Relaxed point defects in ZnInAsSe (R3m)

Each is one defect in a periodic cell, named by the atoms that it adds and removes. Nearby atoms may have rearranged, and its site needn't be the most stable one. Unless it was free, the lattice is the bulk crystal's, which may come from another functional.

One Se vacancy (As12In12Se11Zn12, charge +2), relaxed in r2SCAN+rVV10:
47
Lattice="-8.346 2.4093 -6.7598 -2.0865 -8.4325 -6.7598 -10.4325 1.2046 6.7598" pbc="T T T"
As -10.402 -6.006 -11.087
In -10.481 -3.589 -10.22
Se -14.537 -3.596 -7.57
Se -10.415 -3.638 -7.561
Se -6.251 -3.606 -7.576
Se -4.259 -7.214 -7.545
Se -8.379 -0.079 -7.546
Zn -12.478 -4.807 -6.76
Zn -8.313 -4.8 -6.791
Zn -10.489 -1.265 -6.781
Zn -4.208 -4.8 -6.737
Zn -14.589 -1.194 -6.741
Zn -6.26 -1.233 -6.741
Zn -16.161 -5.108 -6.595
Zn -8.897 2.092 -6.593
As -10.426 -1.16 -4.365
As -12.471 2.387 -4.365
As -16.719 -4.804 -4.319
As -12.587 -4.767 -4.318
As -8.301 -4.799 -4.349
As -4.203 -4.798 -4.339
As -18.78 -1.234 -4.32
As -14.587 -1.192 -4.342
As -6.255 -1.243 -4.343
In -10.449 -6.033 -3.891
In -6.25 -6.07 -3.466
In -16.651 -2.385 -3.459
In -8.379 -2.386 -3.468
In -6.262 1.148 -3.462
In -14.635 -6.049 -3.423
In -12.48 -2.352 -3.449
In -4.163 -2.405 -3.426
In -14.535 1.213 -3.449
In -10.393 1.221 -3.383
Se -12.557 -2.378 -0.801
Se -8.3 -2.363 -0.81
Se -4.187 -2.415 -0.79
Se -14.595 1.16 -0.802
Se -6.272 1.231 -0.804
Se -10.427 1.208 -0.745
Zn -12.521 -0.001 -0.006
Zn -8.317 0.029 -0.002
Zn -4.256 -0.015 -0.02
Zn -10.423 -3.026 0.159
As -8.335 -0.085 2.44
As -12.521 0 2.409
In -10.47 -1.217 3.336

One Se vacancy (As12In12Se11Zn12, charge -2), relaxed in r2SCAN+rVV10:
47
Lattice="-8.346 2.4093 -6.7598 -2.0865 -8.4325 -6.7598 -10.4325 1.2046 6.7598" pbc="T T T"
As -10.397 -6.001 -11.099
In -10.374 -3.531 -10.258
Se -4.243 -7.215 -7.647
Se -6.341 -3.662 -7.6
Se -10.402 -3.629 -7.573
Se -8.368 -0.064 -7.644
Se -14.477 -3.634 -7.507
Zn -16.836 -4.844 -7.124
Zn -10.436 -1.243 -6.751
Zn -8.817 2.14 -6.659
Zn -12.448 -4.86 -6.59
Zn -8.384 -4.84 -6.626
As -16.667 -4.815 -4.584
As -4.183 -4.828 -4.373
As -14.587 -1.197 -4.36
As -6.273 -1.208 -4.374
As -10.435 -1.224 -4.325
As -12.538 2.41 -4.325
As -12.117 -5.07 -4.15
As -8.512 -4.918 -4.148
In -14.496 -5.943 -3.652
In -16.717 -2.43 -3.57
In -12.539 -2.569 -3.532
In -4.16 -2.401 -3.488
In -6.161 1.215 -3.498
In -14.759 1.263 -3.536
In -6.281 -5.994 -3.419
In -8.326 -2.448 -3.418
In -10.442 1.196 -3.43
In -10.044 -5.791 -1.984
Se -12.617 -2.364 -0.856
Se -14.62 1.106 -0.858
Se -4.156 -2.402 -0.813
Se -10.443 1.198 -0.783
Se -6.256 1.238 -0.813
Se -8.299 -2.295 -0.746
Zn -10.537 -3.722 -0.357
Zn -14.642 -3.581 -0.04
Zn -6.271 -3.622 -0.021
Zn -16.679 -0.045 -0.041
Zn -12.573 -0.025 -0.046
Zn -4.208 0.013 0.009
Zn -8.346 0.075 0.166
As -10.412 -3.597 2.178
As -12.512 0.003 2.373
As -8.363 0.475 2.604
In -10.306 -1.152 3.108

One Se vacancy (As12In12Se11Zn12, charge -1, atomic moments summing to 0.5 μB), relaxed in r2SCAN+rVV10:
47
Lattice="-8.346 2.4093 -6.7598 -2.0865 -8.4325 -6.7598 -10.4325 1.2046 6.7598" pbc="T T T"
As -10.411 -6.006 -11.111
In -10.399 -3.548 -10.258
Se -4.254 -7.221 -7.649
Se -10.402 -3.627 -7.576
Se -6.323 -3.649 -7.585
Se -8.381 -0.073 -7.65
Se -14.491 -3.636 -7.515
Zn -16.732 -4.802 -7.028
Zn -10.455 -1.24 -6.754
Zn -8.83 2.13 -6.669
Zn -12.415 -4.869 -6.606
Zn -8.379 -4.841 -6.644
As -16.68 -4.806 -4.536
As -4.183 -4.822 -4.382
As -14.598 -1.204 -4.357
As -6.268 -1.208 -4.38
As -10.438 -1.218 -4.331
As -12.534 2.407 -4.332
As -8.488 -4.902 -4.178
As -12.158 -5.039 -4.145
In -14.512 -5.966 -3.627
In -12.539 -2.541 -3.53
In -16.711 -2.424 -3.528
In -4.167 -2.404 -3.48
In -14.731 1.248 -3.532
In -6.192 1.205 -3.501
In -6.271 -5.998 -3.442
In -8.326 -2.436 -3.441
In -10.445 1.196 -3.427
In -10.121 -5.848 -2.185
Se -12.568 -2.401 -0.853
Se -14.624 1.161 -0.854
Se -4.179 -2.411 -0.812
Se -8.313 -2.304 -0.754
Se -10.442 1.199 -0.773
Se -6.257 1.236 -0.818
Zn -10.446 -3.665 -0.271
Zn -12.571 -0.028 -0.05
Zn -14.624 -3.592 -0.046
Zn -6.28 -3.624 -0.017
Zn -16.683 -0.023 -0.044
Zn -4.216 0.001 0.006
Zn -8.339 0.113 0.153
As -10.412 -3.614 2.223
As -12.523 -0.004 2.366
As -8.355 0.421 2.612
In -10.333 -1.156 3.131

One As vacancy (As11In12Se12Zn12, charge +3), relaxed in r2SCAN+rVV10:
47
Lattice="-8.346 2.4093 -6.7598 -2.0865 -8.4325 -6.7598 -10.4325 1.2046 6.7598" pbc="T T T"
In -10.434 -3.17 -10.012
Se -4.198 -7.216 -7.57
Se -8.35 -0.022 -7.57
Se -14.647 -3.61 -7.506
Se -10.437 -3.63 -7.481
Se -6.225 -3.595 -7.485
Zn -16.722 -4.861 -6.804
Zn -8.296 -4.79 -6.751
Zn -10.48 -1.163 -6.786
Zn -12.583 -4.797 -6.748
Zn -14.621 -1.213 -6.743
As -4.227 -4.853 -4.381
As -16.741 -4.711 -4.376
As -18.711 -1.305 -4.376
As -10.339 -1.217 -4.373
As -6.321 -1.235 -4.384
As -12.485 2.493 -4.375
As -12.527 -4.797 -4.343
As -8.368 -4.835 -4.34
As -14.558 -1.176 -4.336
In -14.64 -5.988 -3.506
In -10.461 -6.038 -3.473
In -12.48 -2.393 -3.455
In -4.17 -2.404 -3.484
In -14.577 1.231 -3.453
In -6.305 -5.986 -3.355
In -8.335 -2.473 -3.355
In -16.594 -2.354 -3.332
In -10.779 1.004 -3.266
In -5.882 0.981 -3.258
Se -10.461 -6.036 -0.792
Se -12.503 -2.385 -0.796
Se -4.203 -2.425 -0.814
Se -14.579 1.209 -0.796
Se -8.363 -2.444 -0.746
Se -10.411 1.216 -0.732
Se -6.276 1.213 -0.726
Zn -14.538 -3.595 -0.045
Zn -10.486 -3.613 -0.044
Zn -8.356 -0.062 0.014
Zn -4.165 -0.06 -0.03
Zn -16.645 0.048 -0.048
Zn -12.532 -0.006 0.032
As -12.505 0.006 2.435
As -8.335 -0.016 2.418
In -10.418 -1.257 3.253
Zn -10.462 1.191 6.095

One As vacancy (As11In12Se12Zn12, charge -3), relaxed in r2SCAN+rVV10:
47
Lattice="-8.346 2.4093 -6.7598 -2.0865 -8.4325 -6.7598 -10.4325 1.2046 6.7598" pbc="T T T"
Zn -10.185 -5.88 -13.06
In -10.709 -4.277 -10.779
Se -10.457 -3.582 -7.662
Se -14.588 -3.607 -7.58
Se -6.317 -3.648 -7.627
Se -4.138 -7.204 -7.518
Se -8.309 0.017 -7.517
Zn -8.47 -4.882 -6.841
Zn -16.665 -4.781 -6.738
Zn -4.268 -4.802 -6.746
Zn -12.439 -4.729 -6.712
Zn -10.373 -1.257 -6.706
Zn -6.293 -1.296 -6.747
As -8.417 -4.86 -4.405
As -16.947 -4.913 -4.329
As -4.162 -4.772 -4.334
As -12.598 -4.702 -4.283
As -18.986 -1.38 -4.326
As -14.621 -1.214 -4.337
As -6.215 -1.217 -4.336
As -10.354 -0.936 -4.268
As -12.248 2.343 -4.272
In -6.973 1.297 -4.01
In -10.531 -6.082 -3.526
In -6.276 -6.02 -3.539
In -16.775 -2.46 -3.546
In -8.351 -2.427 -3.539
In -14.744 -5.937 -3.402
In -4.136 -2.385 -3.397
In -12.42 -2.267 -3.42
In -14.433 1.219 -3.42
In -9.816 1.563 -3.214
Se -10.344 -5.969 -0.885
Se -6.248 1.176 -0.902
Se -12.519 -2.373 -0.763
Se -8.33 -2.397 -0.82
Se -14.574 1.186 -0.761
Se -4.153 -2.393 -0.742
Se -10.404 1.224 -0.584
Zn -10.388 -3.606 0.024
Zn -6.25 -3.608 -0.016
Zn -8.23 0.025 0.043
Zn -4.19 0.087 0.049
Zn -12.514 0.001 0.1
As -8.285 -0.129 2.474
As -12.45 0.04 2.521
In -10.428 -1.37 3.358

One As vacancy (As11In12Se12Zn12, charge +1), relaxed in r2SCAN+rVV10:
47
Lattice="-8.346 2.4093 -6.7598 -2.0865 -8.4325 -6.7598 -10.4325 1.2046 6.7598" pbc="T T T"
In -10.468 -4.017 -10.173
Se -14.639 -3.619 -7.561
Se -4.199 -7.207 -7.548
Se -10.448 -3.639 -7.519
Se -6.248 -3.607 -7.481
Se -8.342 -0.023 -7.549
Zn -16.695 -4.821 -6.764
Zn -10.474 -1.191 -6.762
Zn -12.55 -4.807 -6.712
Zn -8.37 -4.829 -6.725
As -14.57 -1.179 -4.357
As -8.414 -4.858 -4.319
As -4.096 -4.884 -4.298
As -16.896 -4.761 -4.33
As -12.603 -4.714 -4.295
As -18.839 -1.423 -4.325
As -6.286 -1.119 -4.298
As -10.34 -0.993 -4.338
As -12.3 2.393 -4.342
In -10.552 -6.095 -3.53
In -14.747 -5.971 -3.484
In -6.277 -6.014 -3.486
In -8.362 -2.431 -3.48
In -4.144 -2.393 -3.461
In -16.63 -2.372 -3.378
In -12.426 -2.273 -3.411
In -14.447 1.224 -3.409
In -6.592 1.36 -3.407
In -9.975 1.481 -3.431
Se -10.467 -6.044 -0.82
Se -12.498 -2.375 -0.765
Se -8.378 -2.437 -0.798
Se -4.2 -2.424 -0.804
Se -14.566 1.208 -0.762
Se -10.373 1.24 -0.775
Se -6.295 1.205 -0.755
Zn -14.572 -3.579 0.05
Zn -10.445 -3.621 0.001
Zn -6.3 -3.632 -0.032
Zn -16.648 0.013 0.048
Zn -12.467 0.029 0.005
Zn -8.357 -0.036 0.05
Zn -4.186 -0.043 -0.006
As -12.465 0.031 2.428
As -8.307 -0.129 2.465
In -10.464 -1.365 3.276
Zn -10.466 1.192 6.125

One As vacancy (As11In12Se12Zn12, charge -1), loosely relaxed in r2SCAN+rVV10:
47
Lattice="-8.346 2.4093 -6.7598 -2.0865 -8.4325 -6.7598 -10.4325 1.2046 6.7598" pbc="T T T"
In -10.748 -4 -10.24
Se -14.633 -3.629 -7.564
Se -6.294 -3.635 -7.588
Se -4.178 -7.194 -7.522
Se -10.442 -3.557 -7.522
Se -8.318 -0.02 -7.526
Zn -8.415 -4.859 -6.76
Zn -16.677 -4.856 -6.725
Zn -12.492 -4.772 -6.714
Zn -10.476 -1.186 -6.64
As -14.629 -1.219 -4.354
As -16.98 -4.894 -4.315
As -8.446 -4.878 -4.338
As -12.604 -4.686 -4.288
As -4.213 -4.742 -4.322
As -18.99 -1.427 -4.307
As -6.215 -1.281 -4.325
As -12.203 2.33 -4.252
As -10.341 -0.882 -4.24
In -10.57 -6.102 -3.53
In -6.3 -6.046 -3.519
In -14.756 -5.927 -3.47
In -16.756 -2.45 -3.497
In -8.387 -2.435 -3.518
In -6.755 1.132 -3.512
In -14.408 1.208 -3.451
In -4.079 -2.353 -3.444
In -12.415 -2.236 -3.449
In -9.632 1.678 -3.421
Se -10.452 -6.034 -0.814
Se -12.505 -2.351 -0.78
Se -8.374 -2.43 -0.804
Se -4.18 -2.404 -0.783
Se -14.542 1.181 -0.782
Se -6.233 1.176 -0.781
Se -10.311 1.276 -0.778
Zn -10.456 -3.589 0.042
Zn -6.285 -3.629 -0.031
Zn -14.619 -3.52 0.034
Zn -16.616 -0.059 0.031
Zn -12.42 0.049 0.012
Zn -8.294 -0.002 0.044
Zn -4.2 -0.026 0.11
As -12.398 0.067 2.447
As -8.278 -0.14 2.471
In -10.424 -1.391 3.288
Zn -10.446 1.197 6.186

One As vacancy (As11In12Se12Zn12, charge +2, atomic moments summing to 0.5 μB), relaxed in r2SCAN+rVV10:
47
Lattice="-8.346 2.4093 -6.7598 -2.0865 -8.4325 -6.7598 -10.4325 1.2046 6.7598" pbc="T T T"
In -10.503 -3.491 -10.074
Se -4.201 -7.211 -7.552
Se -8.345 -0.024 -7.552
Se -14.651 -3.624 -7.543
Se -10.458 -3.628 -7.474
Se -6.255 -3.612 -7.503
Zn -16.712 -4.844 -6.791
Zn -10.474 -1.176 -6.752
Zn -12.585 -4.813 -6.709
Zn -8.344 -4.82 -6.737
As -16.834 -4.759 -4.358
As -4.242 -4.83 -4.365
As -18.785 -1.356 -4.363
As -6.305 -1.251 -4.362
As -14.579 -1.19 -4.368
As -8.422 -4.867 -4.334
As -12.58 -4.72 -4.3
As -10.344 -1.058 -4.338
As -12.334 2.4 -4.339
In -10.54 -6.084 -3.512
In -14.699 -5.967 -3.48
In -4.122 -2.376 -3.458
In -6.334 -6.044 -3.436
In -8.391 -2.472 -3.434
In -16.626 -2.379 -3.373
In -12.45 -2.285 -3.422
In -14.462 1.202 -3.421
In -10.119 1.37 -3.389
In -6.235 1.1 -3.324
Se -10.467 -6.043 -0.811
Se -12.508 -2.372 -0.776
Se -8.379 -2.435 -0.781
Se -4.198 -2.426 -0.81
Se -14.57 1.197 -0.776
Se -10.387 1.237 -0.746
Se -6.286 1.19 -0.718
Zn -14.568 -3.581 -0.023
Zn -10.466 -3.618 -0.037
Zn -6.299 -3.632 -0.035
Zn -4.175 -0.053 0.007
Zn -16.648 0.013 -0.019
Zn -12.491 0.018 0.003
Zn -8.379 -0.045 0.05
As -12.457 0.032 2.425
As -8.289 -0.098 2.458
In -10.423 -1.315 3.28
Zn -10.465 1.193 6.132

One As vacancy (As11In12Se12Zn12, charge -2, atomic moments summing to 0.6 μB), loosely relaxed in r2SCAN+rVV10:
47
Lattice="-8.346 2.4093 -6.7598 -2.0865 -8.4325 -6.7598 -10.4325 1.2046 6.7598" pbc="T T T"
Zn -10.247 -5.969 -13.143
In -10.72 -4.148 -10.499
Se -6.307 -3.655 -7.606
Se -14.601 -3.61 -7.582
Se -10.457 -3.592 -7.626
Se -4.102 -7.222 -7.474
Se -8.297 0.018 -7.508
Zn -8.454 -4.886 -6.816
Zn -16.651 -4.81 -6.729
Zn -12.471 -4.765 -6.727
Zn -4.237 -4.795 -6.737
Zn -6.261 -1.292 -6.741
Zn -10.384 -1.222 -6.714
As -8.453 -4.875 -4.376
As -16.914 -4.915 -4.317
As -12.591 -4.697 -4.291
As -4.186 -4.749 -4.328
As -18.978 -1.39 -4.32
As -14.624 -1.22 -4.343
As -6.21 -1.245 -4.333
As -10.347 -0.934 -4.285
As -12.29 2.366 -4.315
In -6.878 1.258 -3.874
In -10.563 -6.102 -3.477
In -6.293 -6.01 -3.533
In -16.768 -2.465 -3.517
In -8.355 -2.434 -3.533
In -14.711 -5.949 -3.385
In -4.103 -2.363 -3.414
In -12.422 -2.258 -3.425
In -14.447 1.209 -3.434
In -9.83 1.606 -3.401
Se -6.277 1.19 -0.934
Se -10.39 -6.008 -0.805
Se -12.512 -2.368 -0.768
Se -8.344 -2.405 -0.819
Se -4.156 -2.393 -0.759
Se -14.568 1.185 -0.775
Se -10.371 1.248 -0.725
Zn -10.405 -3.596 0.029
Zn -6.26 -3.611 -0.022
Zn -12.474 0.028 0.041
Zn -8.273 0.027 0.014
Zn -4.193 0.069 0.012
As -8.292 -0.125 2.453
As -12.422 0.056 2.474
In -10.431 -1.363 3.348

One Zn vacancy (As12In12Se12Zn11, charge -2), relaxed in r2SCAN+rVV10:
47
Lattice="-8.346 2.4093 -6.7598 -2.0865 -8.4325 -6.7598 -10.4325 1.2046 6.7598" pbc="T T T"
As -10.442 -6.03 -11.424
In -10.418 -3.75 -10.252
Se -10.441 -3.648 -7.565
Se -6.264 -3.614 -7.551
Se -4.193 -7.239 -7.512
Se -14.555 -3.606 -7.544
Se -8.365 -0.014 -7.513
Zn -4.223 -4.895 -6.775
Zn -8.35 -4.821 -6.77
Zn -16.7 -4.748 -6.789
Zn -14.574 -1.192 -6.754
Zn -10.367 -1.23 -6.781
Zn -6.349 -1.207 -6.772
Zn -12.499 -4.841 -6.725
As -16.694 -4.836 -4.354
As -12.523 -4.842 -4.3
As -8.339 -4.817 -4.347
As -4.138 -4.814 -4.339
As -18.793 -1.203 -4.347
As -14.602 -1.203 -4.325
As -10.44 -1.194 -4.335
As -6.237 -1.177 -4.336
As -12.511 2.396 -4.335
In -6.234 -6.02 -3.462
In -16.708 -2.423 -3.462
In -8.329 -2.393 -3.46
In -10.326 1.263 -3.485
In -6.367 1.287 -3.494
In -10.409 -6.013 -3.357
In -12.509 -2.418 -3.42
In -4.16 -2.403 -3.435
In -14.606 1.218 -3.422
In -14.639 -6.013 -3.344
Se -10.389 -6.001 -0.767
Se -12.519 -2.427 -0.765
Se -8.312 -2.377 -0.782
Se -4.152 -2.398 -0.773
Se -14.615 1.21 -0.766
Se -10.444 1.198 -0.797
Se -6.293 1.214 -0.804
Zn -10.375 -3.664 -0.021
Zn -12.538 -0.014 0.02
Zn -8.356 0.023 0.031
Zn -4.162 0.073 -0.02
As -12.492 0.014 2.446
As -8.367 0.004 2.456
In -10.439 -1.242 3.414

One In vacancy (As12In11Se12Zn12, charge -3), loosely relaxed in r2SCAN+rVV10:
47
Lattice="-8.346 2.4093 -6.7598 -2.0865 -8.4325 -6.7598 -10.4325 1.2046 6.7598" pbc="T T T"
As -10.41 -6.015 -11.087
In -10.414 -3.59 -10.174
Se -4.145 -7.244 -7.592
Se -8.345 0.03 -7.591
Se -14.594 -3.628 -7.541
Se -10.425 -3.609 -7.532
Se -6.256 -3.613 -7.547
Zn -16.786 -4.763 -6.77
Zn -10.415 -1.193 -6.759
Zn -14.655 -1.234 -6.726
Zn -12.541 -4.846 -6.579
Zn -8.312 -4.808 -6.573
As -16.628 -4.85 -4.336
As -4.198 -4.859 -4.345
As -14.567 -1.187 -4.301
As -10.432 -1.235 -4.335
As -6.303 -1.213 -4.345
As -18.769 -1.146 -4.334
As -12.539 2.418 -4.334
As -12.063 -5.144 -4.219
As -8.702 -5.033 -4.199
In -14.415 -5.98 -3.557
In -12.509 -2.645 -3.574
In -14.799 1.324 -3.573
In -6.402 -5.952 -3.5
In -8.352 -2.579 -3.503
In -16.686 -2.414 -3.479
In -4.189 -2.423 -3.48
In -10.451 1.188 -3.46
In -6.223 1.203 -3.415
Se -10.415 -6.019 -0.895
Se -12.519 -2.444 -0.841
Se -8.353 -2.401 -0.781
Se -4.183 -2.416 -0.806
Se -14.631 1.216 -0.842
Se -10.463 1.186 -0.812
Se -6.249 1.198 -0.774
Zn -12.396 -7.156 -0.01
Zn -10.44 -3.734 -0.008
Zn -14.586 -3.635 -0.024
Zn -16.698 0.027 -0.024
Zn -12.561 -0.027 -0.049
Zn -4.151 0.009 0.002
Zn -8.387 -0.021 0.176
As -12.536 -0.016 2.385
As -8.398 0.545 2.537
In -10.295 -1.073 3.203

One In vacancy (As12In11Se12Zn12, charge -2, atomic moments summing to 0.6 μB), loosely relaxed in r2SCAN+rVV10:
47
Lattice="-8.346 2.4093 -6.7598 -2.0865 -8.4325 -6.7598 -10.4325 1.2046 6.7598" pbc="T T T"
As -10.395 -6.004 -11.093
In -10.449 -3.573 -10.202
Se -4.131 -7.238 -7.577
Se -10.433 -3.594 -7.559
Se -8.328 0.043 -7.577
Se -14.594 -3.639 -7.518
Se -6.292 -3.633 -7.544
Zn -16.793 -4.779 -6.758
Zn -10.397 -1.189 -6.769
Zn -8.369 -4.84 -6.701
Zn -14.652 -1.235 -6.728
Zn -12.517 -4.847 -6.594
As -8.655 -5.005 -4.28
As -16.604 -4.883 -4.33
As -4.256 -4.832 -4.343
As -6.309 -1.274 -4.341
As -14.603 -1.208 -4.3
As -10.464 -1.215 -4.345
As -18.785 -1.105 -4.332
As -12.535 2.378 -4.342
As -12.003 -5.114 -4.23
In -12.535 -2.629 -3.557
In -14.796 1.294 -3.557
In -14.377 -5.973 -3.52
In -16.734 -2.44 -3.485
In -6.408 -6.043 -3.441
In -8.433 -2.537 -3.443
In -4.166 -2.41 -3.444
In -10.424 1.201 -3.445
In -6.229 1.167 -3.443
Se -10.396 -6.008 -0.895
Se -12.534 -2.448 -0.832
Se -8.357 -2.392 -0.759
Se -4.174 -2.415 -0.789
Se -14.638 1.202 -0.831
Se -10.466 1.185 -0.806
Se -6.239 1.183 -0.8
Zn -12.561 -0.032 -0.058
Zn -12.383 -7.146 -0.012
Zn -10.444 -3.73 0
Zn -14.604 -3.631 -0.025
Zn -16.702 0.01 -0.022
Zn -4.139 0.013 -0.006
Zn -8.372 0.011 0.16
As -12.502 0.005 2.382
As -8.339 0.587 2.526
In -10.271 -1.04 3.241

One interstitial Se atom (As12In12Se13Zn12, charge -2), relaxed in r2SCAN+rVV10:
49
Lattice="-8.346 2.4093 -6.7598 -2.0865 -8.4325 -6.7598 -10.4325 1.2046 6.7598" pbc="T T T"
As -10.465 -6.041 -11.07
In -10.396 -3.607 -10.227
Se -10.669 -3.611 -7.555
Se -4.19 -7.155 -7.545
Se -14.566 -3.415 -7.535
Se -8.312 -0.059 -7.538
Se -7.046 -4.091 -7.345
Zn -10.4 -1.201 -6.763
Zn -12.666 -4.829 -6.726
Zn -4.621 -4.714 -6.741
Zn -6.464 -1.695 -6.728
Zn -14.367 -1.067 -6.735
Zn -8.416 2.368 -6.717
Zn -8.97 -5.172 -6.578
Zn -16.596 -4.508 -6.649
As -4.179 -4.828 -4.359
As -6.277 -1.207 -4.359
As -12.509 2.439 -4.358
As -12.552 -4.797 -4.292
As -10.404 -1.211 -4.348
As -14.493 -1.142 -4.347
As -8.495 -4.902 -4.201
As -16.681 -4.644 -4.221
As -18.618 -1.294 -4.221
In -14.654 -6.028 -3.452
In -4.153 -2.395 -3.53
In -6.238 1.233 -3.471
In -6.281 -6.005 -3.427
In -8.341 -2.437 -3.415
In -10.46 1.191 -3.401
In -10.56 -6.102 -3.279
In -12.453 -2.391 -3.297
In -14.551 1.249 -3.296
In -16.497 -2.303 -3.041
Se -14.837 -1.305 -0.961
Se -4.038 -2.316 -0.854
Se -8.165 -2.473 -0.765
Se -6.381 1.003 -0.798
Se -10.41 1.215 -0.757
Se -10.487 -6.065 -0.656
Se -11.956 -2.444 -0.733
Se -14.305 1.724 -0.744
Zn -12.582 -0.044 -0.082
Zn -8.429 -0.118 0.038
Zn -4.148 0.059 -0.012
Zn -10.125 -3.698 0.11
As -12.49 0.006 2.365
As -8.342 -0.048 2.472
In -10.454 -1.261 3.314

One interstitial Se atom (As12In12Se13Zn12, charge -1, atomic moments summing to 0.7 μB), relaxed in r2SCAN+rVV10:
49
Lattice="-8.346 2.4093 -6.7598 -2.0865 -8.4325 -6.7598 -10.4325 1.2046 6.7598" pbc="T T T"
As -10.459 -6.037 -11.065
In -10.448 -3.615 -10.198
Se -14.556 -3.508 -7.587
Se -4.138 -7.103 -7.546
Se -10.592 -3.628 -7.532
Se -8.449 -0.04 -7.487
Se -6.8 -4.104 -7.337
Zn -14.466 -1.169 -6.795
Zn -12.608 -4.84 -6.73
Zn -10.509 -1.216 -6.729
Zn -8.839 -5.152 -6.618
Zn -16.625 -4.601 -6.619
Zn -6.761 -1.657 -6.593
As -4.18 -4.806 -4.381
As -14.545 -1.229 -4.401
As -12.463 2.411 -4.417
As -12.534 -4.85 -4.307
As -10.432 -1.23 -4.31
As -6.33 -1.227 -4.266
As -8.471 -4.89 -4.232
As -16.691 -4.701 -4.214
As -18.712 -1.28 -4.23
In -6.28 -6.034 -3.498
In -4.176 -2.405 -3.497
In -14.64 -6.033 -3.423
In -12.5 -2.435 -3.385
In -14.503 1.177 -3.423
In -10.439 1.18 -3.398
In -6.26 1.221 -3.443
In -10.515 -6.12 -3.311
In -8.386 -2.459 -3.343
In -16.589 -2.301 -3.125
Se -15.169 -0.757 -1.026
Se -13.88 1.715 -0.892
Se -4.125 -2.344 -0.834
Se -6.318 1.008 -0.771
Se -10.237 1.187 -0.751
Se -10.471 -6.099 -0.676
Se -8.315 -2.519 -0.708
Se -12.28 -2.448 -0.732
Zn -4.067 0.073 -0.056
Zn -14.686 -3.211 -0.021
Zn -12.284 -0.006 0.012
Zn -0.101 -0.004 0.046
Zn -10.347 -3.719 0.106
Zn -8.315 -0.162 0.102
As -12.495 -0.005 2.421
As -8.331 -0.093 2.531
In -10.463 -1.271 3.377

One interstitial As atom (As13In12Se12Zn12, charge +1), relaxed in r2SCAN+rVV10:
49
Lattice="-8.346 2.4093 -6.7598 -2.0865 -8.4325 -6.7598 -10.4325 1.2046 6.7598" pbc="T T T"
As -10.264 -6.008 -11.062
In -10.377 -3.549 -10.219
Se -4.569 -7.163 -7.613
Se -10.426 -3.796 -7.571
Se -8.623 -0.372 -7.556
Se -14.4 -3.626 -7.513
Se -6.245 -3.557 -7.503
Zn -12.441 -4.962 -6.703
Zn -16.378 -4.845 -6.722
Zn -8.287 -4.788 -6.701
Zn -4.194 -4.773 -6.728
Zn -10.662 -1.485 -6.736
Zn -14.607 -1.222 -6.733
Zn -6.297 -1.128 -6.708
As -12.475 -4.86 -4.27
As -16.68 -4.786 -4.325
As -8.282 -4.802 -4.286
As -4.15 -4.833 -4.33
As -10.411 -1.303 -4.34
As -18.702 -1.196 -4.313
As -14.564 -1.207 -4.319
As -6.239 -1.166 -4.294
As -12.491 2.395 -4.299
In -10.387 1.135 -3.566
In -14.622 -6.029 -3.499
In -4.154 -2.415 -3.456
In -10.364 -5.997 -3.361
In -6.21 -6.041 -3.398
In -16.626 -2.399 -3.391
In -12.509 -2.435 -3.401
In -8.291 -2.4 -3.383
In -14.573 1.185 -3.394
In -6.152 1.184 -3.252
Se -10.42 1.148 -0.858
Se -4.217 -2.459 -0.788
Se -12.529 -2.431 -0.757
Se -14.572 1.208 -0.753
Se -9.889 -5.68 -0.743
Se -8.274 -2.314 -0.737
Zn -0.793 -0.306 -0.56
Se -6.328 1.218 -0.641
Zn -12.506 -0.018 -0.022
Zn -10.377 -3.359 0.071
Zn -4.37 -0.111 0.072
Zn -8.404 0.043 0.112
As -17.418 3.313 0.261
As -12.491 -0.015 2.405
As -8.336 0.014 2.548
In -10.437 -1.226 3.354

One interstitial As atom (As13In12Se12Zn12, charge +3), relaxed in r2SCAN+rVV10:
49
Lattice="-8.346 2.4093 -6.7598 -2.0865 -8.4325 -6.7598 -10.4325 1.2046 6.7598" pbc="T T T"
As -10.312 -5.955 -11.075
In -10.447 -3.553 -10.079
Se -6.274 -3.624 -7.671
Se -14.612 -3.735 -7.575
Se -4.132 -7.212 -7.497
Se -10.407 -3.596 -7.467
Se -8.309 0.025 -7.497
Zn -10.411 -1.165 -6.862
Zn -16.699 -4.913 -6.769
Zn -8.273 -4.777 -6.828
Zn -20.833 -4.802 -6.737
Zn -12.498 -4.832 -6.747
As -14.767 -1.299 -4.513
As -10.734 -1 -4.462
As -12.489 2.037 -4.462
As -16.657 -4.968 -4.355
As -18.88 -1.111 -4.355
As -12.386 -4.755 -4.333
As -8.225 -4.754 -4.344
As -4.31 -4.785 -4.34
As -6.29 -1.348 -4.343
In -16.859 -2.516 -3.592
In -8.802 -2.22 -3.453
In -3.789 -2.192 -3.52
In -6.318 -6.522 -3.45
In -14.475 -5.918 -3.376
In -12.694 -2.373 -3.444
In -14.659 1.031 -3.442
In -10.266 1.296 -3.369
In -10.377 -5.991 -3.293
In -6.215 1.154 -3.322
As -6.282 -3.633 -3.166
Se -4.141 -2.392 -0.911
Se -12.591 -2.393 -0.801
Se -8.457 -2.347 -0.816
Se -14.629 1.137 -0.801
Se -10.401 1.225 -0.782
Se -10.395 -6.002 -0.698
Se -6.23 1.218 -0.71
Zn -6.311 -3.635 -0.196
Zn -14.687 -3.581 -0.064
Zn -16.705 -0.089 -0.068
Zn -12.516 0.004 -0.11
Zn -4.128 -0.004 -0.103
Zn -10.517 -3.57 -0.01
Zn -8.349 0.03 0.016
As -12.221 0.164 2.295
As -8.222 0.082 2.429
In -10.269 -1.157 3.383
